Relaxed structures: P4/mcc NbTe4(100) on R-3c Ni3C(10-14)

2 cells of NbTe4(100) on 3 of Ni3C(10-14), with [010] along [20-2-1]; the film is strained by +3.2% and −1.1% in the plane and −0.1% along its normal. The learned potential PET-MAD placed the film on the substrate, for up to three pairs of terminations. DFT then relaxed up to 6 Å on each side of the interface, with the rest of the substrate held and the rest of the film rigid, and the same atoms of each slab alone.

The interface (30 C, 8 Nb, 90 Ni and 32 Te atoms), relaxed in r2SCAN+rVV10:
160
Lattice="0 6.7619 0 -13.644 0 0 0 0 38.4" pbc="T T F"
C -11.315 1.636 7.552
C -6.767 1.636 7.552
C -2.219 1.636 7.552
C -11.425 5.019 7.552
C -6.877 5.019 7.552
C -2.329 5.019 7.552
Ni -10.708 3.353 7.687
Ni -6.16 3.353 7.687
Ni -1.612 3.353 7.687
Ni -12.036 6.735 7.688
Ni -7.488 6.735 7.688
Ni -2.941 6.735 7.688
Ni -9.821 0.936 8.338
Ni -5.273 0.936 8.338
Ni -0.725 0.936 8.338
Ni -12.915 4.316 8.338
Ni -8.367 4.316 8.338
Ni -3.819 4.316 8.338
Ni -12.14 2.004 9.159
Ni -7.592 2.004 9.159
Ni -3.044 2.004 9.159
Ni -10.597 5.387 9.155
Ni -6.049 5.387 9.155
Ni -1.501 5.387 9.155
C -9.095 1.304 10.007
C -4.548 1.304 10.007
C 0 1.304 10.007
Ni -9.885 2.994 10.037
Ni -5.337 2.994 10.037
Ni -0.789 2.994 10.037
C -9.096 4.684 10.006
C -4.548 4.684 10.006
C 0 4.684 10.006
Ni -12.856 6.374 10.04
Ni -8.308 6.374 10.04
Ni -3.76 6.374 10.04
Ni -10.628 0.603 10.81
Ni -6.08 0.603 10.81
Ni -1.532 0.603 10.81
Ni -12.11 3.985 10.809
Ni -7.562 3.985 10.809
Ni -3.014 3.985 10.809
Ni -12.902 1.667 11.681
Ni -8.354 1.667 11.681
Ni -3.806 1.667 11.681
Ni -9.838 5.046 11.681
Ni -5.29 5.046 11.681
Ni -0.742 5.046 11.681
C -11.37 0.966 12.479
C -6.822 0.966 12.479
C -2.274 0.966 12.479
Ni -10.577 2.656 12.479
Ni -6.029 2.656 12.479
Ni -1.481 2.656 12.479
C -11.37 4.347 12.479
C -6.822 4.347 12.479
C -2.274 4.347 12.479
Ni -12.163 6.037 12.479
Ni -7.615 6.037 12.479
Ni -3.067 6.037 12.479
Ni -9.836 0.272 13.287
Ni -5.288 0.272 13.287
Ni -0.741 0.272 13.287
Ni -12.903 3.653 13.287
Ni -8.355 3.653 13.287
Ni -3.808 3.653 13.287
Ni -6.069 4.728 14.145
Ni -12.111 1.313 14.161
Ni -7.564 1.331 14.154
Ni -3.007 1.313 14.153
Ni -10.623 4.698 14.15
Ni -1.526 4.697 14.153
Ni -9.866 2.314 14.914
Ni -5.327 2.33 14.926
Ni -8.315 5.694 14.931
C -13.638 0.614 14.975
C -9.102 0.62 14.951
C -4.546 0.635 14.96
Ni -0.778 2.305 14.963
C -13.642 4.001 14.971
C -9.091 4.004 14.964
C -4.551 4.022 14.962
Ni -12.852 5.687 14.951
Ni -3.755 5.706 14.975
Ni -12.088 3.321 15.73
Ni -3.003 3.312 15.728
Ni -7.517 3.365 15.731
Ni -10.634 6.656 15.749
Ni -6.099 6.729 15.733
Ni -1.536 6.684 15.771
Ni -8.343 0.946 16.61
Ni -3.782 1.015 16.618
Ni -9.848 4.326 16.641
Ni -5.297 4.398 16.637
Ni -0.76 4.378 16.639
Ni -12.885 0.924 16.66
Ni -10.56 1.903 17.256
Ni -1.494 1.933 17.389
Ni -6.014 2.023 17.356
C -2.288 3.615 17.413
Ni -3.058 5.326 17.433
Ni -7.615 5.393 17.35
C -11.344 0.235 17.473
C -2.286 0.241 17.461
C -6.781 0.32 17.461
C -11.378 3.61 17.453
C -6.801 3.717 17.475
Ni -12.164 5.32 17.458
Ni -8.345 2.924 18.048
Ni -12.95 2.993 18.13
Ni -3.842 3.027 18.236
Ni -9.817 6.275 18.182
Ni -5.236 6.468 18.177
Ni -0.776 6.347 18.34
Ni -7.668 0.538 19.052
Ni -3.126 0.711 19.069
Ni -10.535 3.442 19.088
Ni -1.509 3.92 19.082
Ni -11.867 0.869 19.162
Ni -6.282 4.401 19.191
Te -0.609 1.625 19.806
Te -3.965 4.98 19.869
Te -7.674 2.736 20.366
Te -10.806 5.466 20.375
Te -0.641 5.306 20.986
Te -4.089 1.777 21.202
Te -7.366 6.045 21.24
Te -10.985 2.1 21.303
Nb -5.889 3.868 22.301
Nb -2.75 4.019 22.263
Nb -9.104 4.063 22.43
Nb -12.204 4.232 22.525
Te -0.612 2.222 22.923
Te -4.208 6.162 23.179
Te -7.491 1.772 23.358
Te -10.719 6.34 23.494
Te -0.727 4.924 24.407
Te -4.127 2.999 24.491
Te -7.394 4.952 24.528
Te -10.78 3.013 24.611
Te -7.45 2.956 26.615
Te -0.628 2.956 26.615
Te -10.86 5.026 26.614
Te -4.038 5.026 26.614
Te -10.857 1.803 27.882
Te -4.035 1.803 27.882
Te -7.447 6.179 27.886
Te -0.625 6.179 27.886
Nb -12.561 3.996 28.721
Nb -9.151 3.995 28.724
Nb -5.739 3.996 28.721
Nb -2.329 3.995 28.724
Te -7.446 1.913 29.849
Te -0.624 1.913 29.849
Te -10.859 6.087 29.84
Te -4.037 6.087 29.84
Te -10.857 3.387 30.935
Te -4.035 3.387 30.935
Te -7.443 4.597 30.943
Te -0.621 4.597 30.943

The strained slab of P4/mcc NbTe4(100) alone (8 Nb and 32 Te atoms), relaxed in r2SCAN+rVV10:
40
Lattice="0 6.7619 0 -13.644 0 0 0 0 24" pbc="T T F"
Te -7.457 3.344 6.65
Te -0.635 3.344 6.651
Te -10.867 4.579 6.653
Te -4.045 4.579 6.652
Te -10.867 1.859 7.736
Te -4.045 1.859 7.735
Te -7.457 6.061 7.738
Te -0.635 6.061 7.739
Nb -12.574 3.96 8.838
Nb -9.162 3.96 8.838
Nb -5.752 3.96 8.837
Nb -2.34 3.96 8.839
Te -7.456 1.742 9.685
Te -0.635 1.742 9.685
Te -10.867 6.181 9.685
Te -4.047 6.181 9.684
Te -10.869 2.983 10.965
Te -4.048 2.983 10.965
Te -7.458 4.936 10.969
Te -0.636 4.936 10.969
Te -7.469 2.922 13.034
Te -0.647 2.922 13.034
Te -10.88 4.993 13.033
Te -4.058 4.993 13.033
Te -10.876 1.77 14.301
Te -4.054 1.77 14.301
Te -7.466 6.146 14.305
Te -0.645 6.146 14.305
Nb -12.58 3.963 15.14
Nb -9.17 3.962 15.142
Nb -5.758 3.963 15.14
Nb -2.348 3.962 15.142
Te -7.465 1.88 16.267
Te -0.643 1.88 16.267
Te -10.878 6.054 16.258
Te -4.056 6.054 16.258
Te -10.877 3.353 17.354
Te -4.054 3.353 17.354
Te -7.462 4.564 17.361
Te -0.64 4.564 17.361

The interface (30 C, 8 Nb, 90 Ni and 32 Te atoms), relaxed in r2SCAN+rVV10:
160
Lattice="0 6.7619 0 -13.644 0 0 0 0 38.4" pbc="T T F"
Ni -12.059 2.009 7.517
Ni -7.511 2.009 7.517
Ni -2.963 2.009 7.517
Ni -10.677 5.391 7.517
Ni -6.129 5.391 7.517
Ni -1.581 5.391 7.517
C -13.64 1.337 7.993
C -9.092 1.337 7.993
C -4.544 1.337 7.993
C -9.099 4.717 7.996
C -4.551 4.717 7.996
C -0.003 4.717 7.996
Ni -9.841 3.026 8.126
Ni -5.293 3.026 8.126
Ni -0.745 3.026 8.126
Ni -12.899 6.407 8.124
Ni -8.351 6.407 8.124
Ni -3.803 6.407 8.124
Ni -10.592 0.65 8.845
Ni -6.044 0.65 8.845
Ni -1.496 0.65 8.845
Ni -12.144 4.032 8.844
Ni -7.596 4.032 8.844
Ni -3.048 4.032 8.844
Ni -12.938 1.657 9.77
Ni -8.39 1.657 9.77
Ni -3.842 1.657 9.77
Ni -9.8 5.037 9.771
Ni -5.252 5.037 9.771
Ni -0.704 5.037 9.771
C -11.373 0.989 10.527
C -6.825 0.989 10.527
C -2.277 0.989 10.527
C -11.366 4.371 10.527
C -6.818 4.371 10.527
C -2.27 4.371 10.527
Ni -12.142 6.058 10.548
Ni -7.594 6.058 10.548
Ni -3.046 6.058 10.548
Ni -10.6 2.677 10.55
Ni -6.052 2.677 10.55
Ni -1.504 2.677 10.55
Ni -9.846 0.284 11.343
Ni -5.298 0.284 11.343
Ni -0.75 0.284 11.343
Ni -12.893 3.665 11.344
Ni -8.345 3.665 11.344
Ni -3.797 3.665 11.344
Ni -12.111 1.338 12.206
Ni -7.562 1.338 12.206
Ni -3.014 1.338 12.206
Ni -10.629 4.719 12.206
Ni -6.081 4.719 12.206
Ni -1.534 4.719 12.206
C -9.096 0.644 13.014
C -4.548 0.644 13.014
C 0 0.644 13.014
Ni -9.889 2.334 13.014
Ni -5.341 2.334 13.014
Ni -0.793 2.334 13.014
C -9.096 4.025 13.014
C -4.548 4.025 13.014
C 0 4.025 13.014
Ni -12.851 5.715 13.014
Ni -8.303 5.715 13.014
Ni -3.755 5.715 13.014
Ni -12.106 3.345 13.823
Ni -7.56 3.318 13.815
Ni -3.019 3.324 13.825
Ni -10.636 6.721 13.806
Ni -6.075 6.704 13.841
Ni -1.542 6.702 13.795
Ni -12.908 1.044 14.674
Ni -8.338 0.995 14.688
Ni -3.834 0.973 14.696
Ni -5.272 4.349 14.69
Ni -9.836 4.399 14.691
Ni -0.739 4.367 14.68
Ni -1.502 1.972 15.428
C -11.388 0.345 15.477
C -6.829 0.291 15.537
C -2.313 0.293 15.476
Ni -10.59 2.03 15.467
Ni -6.027 1.962 15.513
C -11.372 3.722 15.503
C -6.799 3.662 15.488
C -2.256 3.673 15.513
Ni -3.065 5.346 15.459
Ni -12.154 5.413 15.518
Ni -7.59 5.353 15.49
Ni -9.832 6.425 16.219
Ni -0.762 6.353 16.204
Ni -3.753 2.889 16.306
Ni -8.353 3.001 16.269
Ni -12.92 3.09 16.32
Ni -5.275 6.321 16.284
Ni -12.148 0.786 17.141
Ni -2.978 0.54 17.239
Ni -7.591 0.703 17.228
Ni -5.976 3.947 17.156
Ni -10.674 4.019 17.218
Ni -1.484 4.127 17.175
C -0.108 0.094 17.791
Ni -0.803 1.794 17.816
C -9.171 0.048 17.895
Ni -9.888 1.732 17.939
C -9.08 3.374 17.918
Ni -3.748 4.882 17.92
Ni -8.405 5.12 17.899
C -4.499 6.557 17.949
Ni -5.246 1.489 18.049
C -4.51 3.171 17.974
C -13.623 3.436 18.02
Ni -12.943 5.17 18.002
Ni -10.684 6.111 18.602
Ni -6.013 5.816 18.709
Ni -3.007 2.531 18.828
Ni -7.529 3.03 18.803
Ni -12.31 2.663 18.97
Ni -1.318 6.523 19.15
Te -6.885 0.963 19.939
Te -12.542 0.081 20.11
Te -2.573 4.651 20.16
Te -9.58 4.764 20.4
Te -6.137 4.459 20.929
Te -2.576 1.074 21.04
Te -12.798 3.606 21.384
Te -9.757 1.311 21.658
Nb -3.999 5.71 22.34
Nb -0.89 5.711 22.307
Nb -8.101 5.968 22.401
Nb -11.31 5.802 22.549
Te -5.918 1.084 22.737
Te -13.046 1.171 23.308
Te -2.598 3.514 23.274
Te -9.503 3.72 23.462
Te -6.067 4.943 24.351
Te -2.571 6.759 24.5
Te -12.985 4.818 24.593
Te -9.569 0.091 24.663
Te -12.891 0.088 26.642
Te -6.069 0.088 26.642
Te -9.48 4.78 26.643
Te -2.658 4.78 26.643
Te -9.478 1.241 27.913
Te -2.656 1.241 27.913
Te -12.887 3.627 27.91
Te -6.065 3.627 27.91
Nb -7.769 5.82 28.749
Nb -0.947 5.82 28.749
Nb -11.181 5.819 28.751
Nb -4.359 5.819 28.751
Te -12.889 1.149 29.867
Te -6.067 1.149 29.867
Te -9.476 3.737 29.876
Te -2.654 3.737 29.876
Te -12.888 5.211 30.963
Te -6.066 5.211 30.963
Te -9.473 6.421 30.97
Te -2.651 6.421 30.97

The interface (30 C, 8 Nb, 90 Ni and 32 Te atoms), relaxed in r2SCAN+rVV10:
160
Lattice="0 6.7619 0 -13.644 0 0 0 0 38.4" pbc="T T F"
Ni -10.165 0.908 7.263
Ni -5.617 0.908 7.263
Ni -1.069 0.908 7.263
Ni -12.573 4.288 7.262
Ni -8.025 4.288 7.262
Ni -3.477 4.288 7.262
Ni -12.119 2.062 7.982
Ni -7.571 2.062 7.982
Ni -3.023 2.062 7.982
Ni -10.619 5.443 7.981
Ni -6.071 5.443 7.981
Ni -1.523 5.443 7.981
C -13.637 1.329 8.625
C -9.089 1.329 8.625
C -4.541 1.329 8.625
C -9.101 4.71 8.624
C -4.553 4.71 8.624
C -0.004 4.71 8.624
Ni -9.92 3.028 8.697
Ni -5.372 3.028 8.697
Ni -0.824 3.028 8.697
Ni -12.819 6.408 8.696
Ni -8.271 6.408 8.696
Ni -3.723 6.408 8.696
Ni -10.614 0.623 9.576
Ni -6.066 0.623 9.576
Ni -1.518 0.623 9.576
Ni -12.124 4.005 9.576
Ni -7.576 4.005 9.576
Ni -3.028 4.005 9.576
Ni -12.929 1.656 10.383
Ni -8.381 1.656 10.383
Ni -3.833 1.656 10.383
Ni -9.811 5.036 10.382
Ni -5.263 5.036 10.382
Ni -0.715 5.036 10.382
C -11.387 0.989 11.203
C -6.84 0.989 11.203
C -2.292 0.989 11.203
Ni -10.581 2.671 11.214
Ni -6.032 2.671 11.214
Ni -1.485 2.671 11.214
C -11.352 4.371 11.203
C -6.804 4.371 11.203
C -2.256 4.371 11.203
Ni -12.161 6.052 11.214
Ni -7.613 6.052 11.214
Ni -3.065 6.052 11.214
Ni -9.849 0.28 12.014
Ni -5.301 0.28 12.014
Ni -0.753 0.28 12.014
Ni -12.89 3.661 12.014
Ni -8.342 3.661 12.014
Ni -3.794 3.661 12.014
Ni -12.111 1.338 12.873
Ni -7.562 1.338 12.873
Ni -3.014 1.338 12.873
Ni -10.629 4.719 12.873
Ni -6.081 4.719 12.873
Ni -1.534 4.719 12.873
C -9.096 0.644 13.681
C -4.548 0.644 13.681
C 0 0.644 13.681
Ni -9.889 2.334 13.681
Ni -5.341 2.334 13.681
Ni -0.793 2.334 13.681
C -9.096 4.025 13.681
C -4.548 4.025 13.681
C 0 4.025 13.681
Ni -12.851 5.715 13.681
Ni -8.303 5.715 13.681
Ni -3.755 5.715 13.681
Ni -12.11 3.323 14.456
Ni -7.567 3.31 14.484
Ni -3.013 3.332 14.489
Ni -10.629 6.712 14.471
Ni -6.073 6.704 14.495
Ni -1.537 6.707 14.486
Ni -12.917 1.007 15.341
Ni -8.325 1.01 15.35
Ni -9.821 4.404 15.342
Ni -3.811 0.984 15.355
Ni -5.292 4.372 15.359
Ni -0.757 4.396 15.362
C -11.382 0.32 16.138
Ni -10.565 2.004 16.116
Ni -1.498 2.002 16.132
C -11.355 3.692 16.112
Ni -12.158 5.385 16.112
Ni -7.587 5.369 16.122
C -6.797 0.289 16.18
C -2.282 0.299 16.167
Ni -6.017 1.979 16.181
C -6.82 3.668 16.154
C -2.274 3.699 16.176
Ni -3.08 5.372 16.193
Ni -12.881 2.989 16.904
Ni -3.821 2.957 16.932
Ni -9.864 6.367 16.95
Ni -8.344 3.038 16.997
Ni -5.283 6.299 17.034
Ni -0.758 6.394 16.983
Ni -12.127 0.739 17.781
Ni -7.541 0.715 17.815
Ni -2.986 0.689 17.849
Ni -10.649 4.143 17.769
Ni -6.084 3.96 17.869
Ni -1.609 4.019 17.905
Ni -9.793 1.645 18.439
C -9.066 0.004 18.516
C -4.592 3.186 18.529
C -13.62 3.405 18.471
Ni -12.937 5.083 18.488
C -13.605 0.047 18.56
Ni -0.677 1.71 18.564
C -9.196 3.443 18.604
Ni -8.39 5.096 18.569
C -4.403 6.64 18.585
Ni -5.235 1.505 18.692
Ni -3.945 4.854 18.974
Te -6.327 5.061 20.16
Te -2.273 3.043 20.312
Te -9.132 2.606 20.695
Te -12.468 4.675 20.852
Te -5.591 1.741 21.394
Te -2.387 5.982 21.601
Te -12.571 1.734 21.789
Te -9.078 5.877 21.823
Nb -7.308 3.7 22.628
Nb -4.002 3.783 22.608
Nb -0.847 3.793 22.663
Nb -10.57 3.694 22.802
Te -5.656 5.878 23.439
Te -2.381 1.552 23.522
Te -12.548 5.892 23.558
Te -8.966 1.508 23.7
Te -12.559 2.837 24.758
Te -5.637 2.81 24.774
Te -2.377 4.71 24.845
Te -8.971 4.693 24.878
Te -9.087 2.706 26.946
Te -2.265 2.706 26.946
Te -12.498 4.776 26.945
Te -5.676 4.776 26.945
Te -12.495 1.554 28.213
Te -5.673 1.554 28.213
Te -9.085 5.929 28.216
Te -2.263 5.929 28.216
Nb -10.788 3.745 29.054
Nb -7.376 3.747 29.052
Nb -3.966 3.745 29.054
Nb -0.554 3.747 29.052
Te -9.084 1.664 30.179
Te -2.262 1.664 30.179
Te -12.496 5.838 30.17
Te -5.674 5.838 30.17
Te -12.495 3.137 31.265
Te -5.673 3.137 31.265
Te -9.081 4.348 31.273
Te -2.259 4.348 31.273
